Relaxed structures: P42/mnm TiO2(110) on I-42d CdGeAs2(101)

4 cells of TiO2(110) on 2 of CdGeAs2(101), with [001] along [010]; the film is strained by +0.8% and −1.8% in the plane and +0.0% along its normal. The learned potential PET-MAD placed the film on the substrate, for up to three pairs of terminations. DFT then relaxed up to 6 Å on each side of the interface, with the rest of the substrate held and the rest of the film rigid, and the same atoms of each slab alone.

The interface (40 As, 20 Cd, 20 Ge, 96 O and 48 Ti atoms), relaxed in r2SCAN+rVV10:
224
Lattice="5.96 0 0 0 12.7451 0 0 0 60.48" pbc="T T F"
As 0.977 7.256 6.924
Cd 2.906 5.736 7.404
Cd 2.511 8.999 8.195
As 1.268 11.304 8.45
As 4.722 4.447 8.609
Ge 0.043 6.516 9.045
As 1.612 2.264 9.415
Ge 2.651 0.144 9.602
As 4.61 8.47 9.717
Ge 5.907 10.433 10.332
Ge 3.029 4.044 10.37
As 1.523 5.924 10.918
As 4.539 12.382 10.946
Cd 0.113 1.718 11.591
Cd 2.962 7.969 11.711
As 1.303 9.923 12.324
As 4.316 3.532 12.363
Cd 0 5.48 12.998
Cd 2.98 11.852 12.998
As 1.49 1.129 13.808
As 4.47 7.501 13.808
Ge 2.98 2.99 14.315
Ge 0 9.363 14.315
As 1.661 4.932 14.974
As 4.641 11.304 14.974
Ge 0 0.501 15.632
Ge 2.98 6.873 15.632
As 4.47 2.362 16.14
As 1.49 8.735 16.14
Cd 0 4.384 16.949
Cd 2.98 10.756 16.949
As 4.299 6.325 17.608
As 1.319 12.698 17.608
Cd 2.98 1.894 18.266
Cd 0 8.267 18.266
As 1.49 3.916 19.076
As 4.47 10.288 19.076
Ge 2.98 5.777 19.583
Ge 0 12.15 19.583
As 4.641 1.346 20.242
As 1.661 7.719 20.242
Ge 0 3.288 20.9
Ge 2.98 9.66 20.9
As 4.47 5.149 21.408
As 1.49 11.522 21.408
Cd 2.98 0.798 22.217
Cd 0 7.171 22.217
As 1.319 2.74 22.876
As 4.299 9.112 22.876
Cd 2.98 4.681 23.534
Cd 0 11.054 23.534
As 4.47 0.33 24.344
As 1.49 6.703 24.344
Ge 0 2.192 24.852
Ge 2.98 8.564 24.852
As 4.641 4.133 25.51
As 1.661 10.506 25.51
Ge 0 6.075 26.169
Ge 2.98 12.448 26.169
As 1.49 1.564 26.676
As 4.47 7.937 26.676
Cd 2.98 3.585 27.486
Cd 0 9.958 27.486
As 1.343 5.56 28.095
As 4.282 11.899 28.173
Cd 0.061 1.036 28.828
Cd 3.092 7.378 28.906
As 4.537 3.08 29.53
As 1.591 9.478 29.554
Ge 0.036 5.001 30.048
Ge 2.958 11.424 30.185
As 1.603 0.574 30.905
Ge 5.665 8.934 30.866
As 4.618 6.802 31.04
Ge 2.984 2.588 31.355
As 1.834 4.719 31.685
As 4.25 10.478 32.044
Cd 5.618 12.68 32.657
Cd 5.885 3.868 33.142
As 4.131 2.039 33.419
O 0.349 5.431 34.819
O 3.373 5.431 34.835
O 0.36 11.886 34.78
O 3.373 11.865 34.834
O 1.855 3.482 35.917
Ti 1.858 5.476 35.89
O 1.882 7.454 35.893
O 4.859 7.456 35.925
O 1.875 9.85 35.891
O 4.87 9.849 35.908
Ti 1.84 11.835 35.867
O 1.865 1.062 35.979
Ti 4.8 5.471 35.963
Ti 4.798 11.836 35.962
O 4.898 1.045 36.08
Ti 3.329 2.284 36.098
O 4.893 3.509 36.075
Ti 0.391 8.645 36.249
Ti 3.372 8.666 36.239
Ti 0.361 2.265 36.308
O 0.425 5.514 37.366
O 3.36 5.5 37.362
O 0.423 11.785 37.351
O 3.382 11.791 37.36
O 3.379 2.283 38.039
O 0.405 8.653 38.039
O 3.377 8.659 38.031
O 0.417 2.287 38.087
Ti 0.397 5.468 39.223
Ti 3.373 5.471 39.248
Ti 0.4 11.841 39.216
Ti 3.374 11.841 39.243
O 1.896 0.351 39.308
O 4.879 0.354 39.3
O 1.896 4.212 39.318
O 4.875 4.21 39.305
O 1.899 6.747 39.331
O 4.87 6.745 39.316
O 1.899 10.564 39.328
O 4.875 10.564 39.319
Ti 1.894 2.284 39.41
Ti 4.823 2.284 39.36
Ti 1.892 8.655 39.413
Ti 4.872 8.656 39.414
O 0.405 2.283 40.592
O 3.385 2.283 40.592
O 0.405 8.656 40.592
O 3.385 8.656 40.592
O 0.405 5.468 41.293
O 3.385 5.468 41.293
O 0.405 11.84 41.293
O 3.385 11.84 41.293
O 1.894 1.038 42.563
O 4.874 1.038 42.563
Ti 0.405 2.282 42.564
Ti 3.385 2.282 42.564
O 1.896 3.526 42.565
O 4.876 3.526 42.565
Ti 1.895 5.468 42.564
Ti 4.875 5.468 42.564
O 1.894 7.411 42.563
O 4.874 7.411 42.563
Ti 0.405 8.655 42.564
Ti 3.385 8.655 42.564
O 1.896 9.899 42.565
O 4.876 9.899 42.565
Ti 1.895 11.841 42.564
Ti 4.875 11.841 42.564
O 0.405 5.47 43.835
O 3.385 5.47 43.835
O 0.405 11.842 43.835
O 3.385 11.842 43.835
O 0.405 2.281 44.536
O 3.385 2.281 44.536
O 0.405 8.654 44.536
O 3.385 8.654 44.536
O 1.896 0.34 45.807
O 4.876 0.34 45.807
Ti 1.895 2.282 45.807
Ti 4.875 2.282 45.807
O 1.894 4.225 45.806
O 4.874 4.225 45.806
Ti 0.405 5.468 45.807
Ti 3.385 5.468 45.807
O 1.896 6.712 45.807
O 4.876 6.712 45.807
Ti 1.895 8.655 45.807
Ti 4.875 8.655 45.807
O 1.894 10.597 45.806
O 4.874 10.597 45.806
Ti 0.405 11.841 45.807
Ti 3.385 11.841 45.807
O 0.405 2.283 47.078
O 3.385 2.283 47.078
O 0.405 8.656 47.078
O 3.385 8.656 47.078
O 0.405 5.468 47.778
O 3.385 5.468 47.778
O 0.405 11.84 47.778
O 3.385 11.84 47.778
Ti 1.893 5.465 48.943
Ti 4.873 5.465 48.943
Ti 1.893 11.838 48.943
Ti 4.873 11.838 48.943
O 1.895 1.006 49.075
O 4.875 1.006 49.075
O 1.895 3.555 49.073
O 4.875 3.555 49.073
O 1.895 7.378 49.075
O 4.875 7.378 49.075
O 1.895 9.928 49.073
O 4.875 9.928 49.073
Ti 0.407 2.28 49.189
Ti 3.387 2.28 49.189
Ti 0.407 8.652 49.189
Ti 3.387 8.652 49.189
O 0.405 5.465 50.308
O 3.385 5.465 50.308
O 0.405 11.837 50.308
O 3.385 11.837 50.308
O 0.405 2.287 51.031
O 3.385 2.287 51.031
O 0.405 8.66 51.031
O 3.385 8.66 51.031
Ti 0.407 5.469 52.094
Ti 3.387 5.469 52.094
Ti 0.407 11.841 52.094
Ti 3.387 11.841 52.094
O 1.903 0.295 52.423
O 4.883 0.295 52.423
O 1.902 4.27 52.435
O 4.882 4.27 52.435
O 1.903 6.667 52.423
O 4.883 6.667 52.423
O 1.902 10.642 52.435
O 4.882 10.642 52.435
Ti 1.916 2.284 52.524
Ti 4.896 2.284 52.524
Ti 1.916 8.657 52.524
Ti 4.896 8.657 52.524
O 0.417 2.28 53.575
O 3.397 2.28 53.575
O 0.417 8.652 53.575
O 3.397 8.652 53.575

The strained slab of P42/mnm TiO2(110) alone (96 O and 48 Ti atoms), relaxed in r2SCAN+rVV10:
144
Lattice="5.96 0 0 0 12.7451 0 0 0 32" pbc="T T F"
O 0.411 5.479 6.614
O 3.391 5.479 6.614
O 0.411 11.851 6.614
O 3.391 11.851 6.614
O 1.901 1.097 7.746
O 4.881 1.097 7.746
O 1.901 3.492 7.75
O 4.881 3.492 7.75
Ti 1.9 5.481 7.666
Ti 4.88 5.481 7.666
O 1.901 7.469 7.746
O 4.881 7.469 7.746
O 1.901 9.864 7.75
O 4.881 9.864 7.75
Ti 1.9 11.854 7.666
Ti 4.88 11.854 7.666
Ti 0.41 2.295 8.076
Ti 3.39 2.295 8.076
Ti 0.41 8.667 8.076
Ti 3.39 8.667 8.076
O 0.411 5.482 9.163
O 3.391 5.482 9.163
O 0.411 11.854 9.163
O 3.391 11.854 9.163
O 0.41 2.292 9.866
O 3.39 2.292 9.866
O 0.41 8.665 9.866
O 3.39 8.665 9.866
Ti 0.409 5.48 11.006
Ti 3.389 5.48 11.006
Ti 0.409 11.852 11.006
Ti 3.389 11.852 11.006
O 1.9 0.381 11.124
O 4.88 0.381 11.124
O 1.9 4.206 11.122
O 4.88 4.206 11.122
O 1.9 6.754 11.124
O 4.88 6.754 11.124
O 1.9 10.578 11.122
O 4.88 10.578 11.122
Ti 1.899 2.293 11.234
Ti 4.879 2.293 11.234
Ti 1.899 8.666 11.234
Ti 4.879 8.666 11.234
O 0.41 2.294 12.406
O 3.39 2.294 12.406
O 0.41 8.667 12.406
O 3.39 8.667 12.406
O 0.41 5.479 13.106
O 3.39 5.479 13.106
O 0.41 11.851 13.106
O 3.39 11.851 13.106
O 1.899 1.05 14.377
O 4.879 1.05 14.377
Ti 0.409 2.293 14.377
Ti 3.389 2.293 14.377
O 1.9 3.537 14.378
O 4.88 3.537 14.378
Ti 1.9 5.48 14.377
Ti 4.88 5.48 14.377
O 1.899 7.422 14.377
O 4.879 7.422 14.377
Ti 0.409 8.666 14.377
Ti 3.389 8.666 14.377
O 1.9 9.91 14.378
O 4.88 9.91 14.378
Ti 1.9 11.852 14.377
Ti 4.88 11.852 14.377
O 0.41 5.481 15.649
O 3.39 5.481 15.649
O 0.41 11.853 15.649
O 3.39 11.853 15.649
O 0.41 2.293 16.349
O 3.39 2.293 16.349
O 0.41 8.665 16.349
O 3.39 8.665 16.349
O 1.9 0.351 17.621
O 4.88 0.351 17.621
Ti 1.9 2.293 17.62
Ti 4.88 2.293 17.62
O 1.899 4.236 17.62
O 4.879 4.236 17.62
Ti 0.409 5.479 17.62
Ti 3.389 5.479 17.62
O 1.9 6.724 17.621
O 4.88 6.724 17.621
Ti 1.9 8.666 17.62
Ti 4.88 8.666 17.62
O 1.899 10.608 17.62
O 4.879 10.608 17.62
Ti 0.409 11.852 17.62
Ti 3.389 11.852 17.62
O 0.41 2.294 18.892
O 3.39 2.294 18.892
O 0.41 8.667 18.892
O 3.39 8.667 18.892
O 0.41 5.479 19.592
O 3.39 5.479 19.592
O 0.41 11.851 19.592
O 3.39 11.851 19.592
Ti 1.897 5.476 20.756
Ti 4.877 5.476 20.756
Ti 1.897 11.849 20.756
Ti 4.877 11.849 20.756
O 1.9 1.017 20.888
O 4.88 1.017 20.888
O 1.9 3.566 20.887
O 4.88 3.566 20.887
O 1.9 7.39 20.888
O 4.88 7.39 20.888
O 1.9 9.939 20.887
O 4.88 9.939 20.887
Ti 0.412 2.291 21.003
Ti 3.392 2.291 21.003
Ti 0.412 8.663 21.003
Ti 3.392 8.663 21.003
O 0.41 5.476 22.122
O 3.39 5.476 22.122
O 0.41 11.848 22.122
O 3.39 11.848 22.122
O 0.41 2.298 22.845
O 3.39 2.298 22.845
O 0.41 8.671 22.845
O 3.39 8.671 22.845
Ti 0.412 5.48 23.908
Ti 3.392 5.48 23.908
Ti 0.412 11.852 23.908
Ti 3.392 11.852 23.908
O 1.908 0.306 24.237
O 4.888 0.306 24.237
O 1.907 4.281 24.249
O 4.887 4.281 24.249
O 1.908 6.678 24.237
O 4.888 6.678 24.237
O 1.907 10.653 24.249
O 4.887 10.653 24.249
Ti 1.921 2.295 24.337
Ti 4.901 2.295 24.337
Ti 1.921 8.668 24.337
Ti 4.901 8.668 24.337
O 0.422 2.291 25.389
O 3.402 2.291 25.389
O 0.422 8.664 25.389
O 3.402 8.664 25.389
